Relaxed structures: R-3m KLaTe2(0001) on P21 Te2O5(10-1)

2 cells of KLaTe2(0001) on 1 of Te2O5(10-1), with [11-20] along [010]; the film is strained by +2.3% and −0.2% in the plane and −0.9% along its normal. The learned potential PET-MAD placed the film on the substrate, for up to three pairs of terminations. DFT then relaxed up to 6 Å on each side of the interface, with the rest of the substrate held and the rest of the film rigid, and the same atoms of each slab alone.

The interface (6 K, 6 La, 40 O and 28 Te atoms), relaxed in r2SCAN+rVV10:
80
Lattice="4.6808 0 0 0 8.3112 0 0 0 57.6" pbc="T T F"
O 3.76 1.357 7.081
O 3.308 6.88 7.593
Te 4.579 5.398 8.19
Te 4.166 0.156 8.335
O 0.825 7.078 8.636
O 1.592 4.603 8.839
O 0.818 1.357 9.162
O 3.154 0.047 9.941
O 3.939 5.278 10.038
O 2.861 2.749 10.134
Te 2.275 4.508 10.694
Te 1.852 1.221 10.774
O 0.983 8.001 11.417
O 0.742 2.595 11.634
O 3.051 1.174 12.326
O 3.36 4.062 12.478
Te 4.176 2.538 13.198
Te 0.009 7.54 13.169
O 0.438 0.985 13.796
O 1.652 6.898 13.79
O 0.71 3.644 14.165
O 3.051 2.309 14.743
O 2.779 4.969 15.113
O 3.993 7.367 15.118
Te 1.836 3.416 15.71
Te 2.35 6.725 15.74
O 0.985 1.897 16.361
O 0.724 4.744 16.609
O 3.064 3.344 17.228
O 3.325 6.191 17.476
Te 0.009 1.363 18.097
Te 4.176 4.672 18.127
O 1.652 0.721 18.719
O 0.438 3.119 18.724
O 0.71 5.778 19.094
O 3.051 4.443 19.672
O 3.993 1.189 20.047
O 2.779 7.102 20.042
Te 1.836 5.549 20.639
Te 2.35 0.547 20.669
O 1.027 4.022 21.308
O 0.702 6.871 21.504
O 3.044 5.55 22.216
O 3.397 0.057 22.412
Te 4.222 3.599 22.815
Te 4.266 6.871 23.109
O 0.945 2.437 23.511
O 0.379 5.164 23.631
O 0.992 7.834 23.915
O 3.289 3.562 24.551
O 3.294 6.799 24.757
O 2.902 1.105 25.015
Te 1.693 2.576 25.277
Te 1.873 7.856 25.65
O 0.712 0.983 26.162
O 1.202 6.359 26.43
K 3.659 5.104 26.635
Te 3.297 8.08 28.413
Te 1.109 3.715 28.727
La 1.029 6.535 30.193
La 3.407 2.398 30.361
Te 1.037 0.982 32.036
Te 3.377 5.138 32.036
K 1.036 3.758 34.285
K 3.376 7.913 34.285
Te 3.376 2.377 36.536
Te 1.035 6.532 36.536
La 1.036 0.988 38.291
La 3.377 5.144 38.291
Te 1.037 3.753 40.049
Te 3.377 7.908 40.049
K 3.376 2.373 42.298
K 1.036 6.528 42.298
Te 1.035 0.992 44.549
Te 3.376 5.147 44.549
La 1.036 3.715 46.274
La 3.376 7.93 46.315
Te 3.38 2.336 48.025
Te 1.038 6.513 48.067
K 3.38 5.063 49.926

The strained slab of R-3m KLaTe2(0001) alone (6 K, 6 La and 12 Te atoms), relaxed in r2SCAN+rVV10:
24
Lattice="4.6808 0 0 0 8.3112 0 0 0 38.4" pbc="T T F"
K 3.825 5.484 7.563
Te 1.484 4.036 9.426
Te 3.822 8.203 9.466
La 3.825 2.605 11.17
La 1.483 6.824 11.228
Te 1.484 1.24 12.946
Te 3.824 5.396 12.946
K 1.482 4.016 15.195
K 3.822 8.171 15.195
Te 3.822 2.635 17.446
Te 1.482 6.79 17.446
La 1.483 1.246 19.201
La 3.823 5.401 19.201
Te 1.484 4.011 20.959
Te 3.824 8.166 20.959
K 3.822 2.631 23.208
K 1.482 6.786 23.208
Te 1.482 1.25 25.459
Te 3.822 5.405 25.459
La 1.483 3.973 27.184
La 3.822 8.188 27.225
Te 3.826 2.594 28.936
Te 1.484 6.771 28.978
K 3.826 5.321 30.837
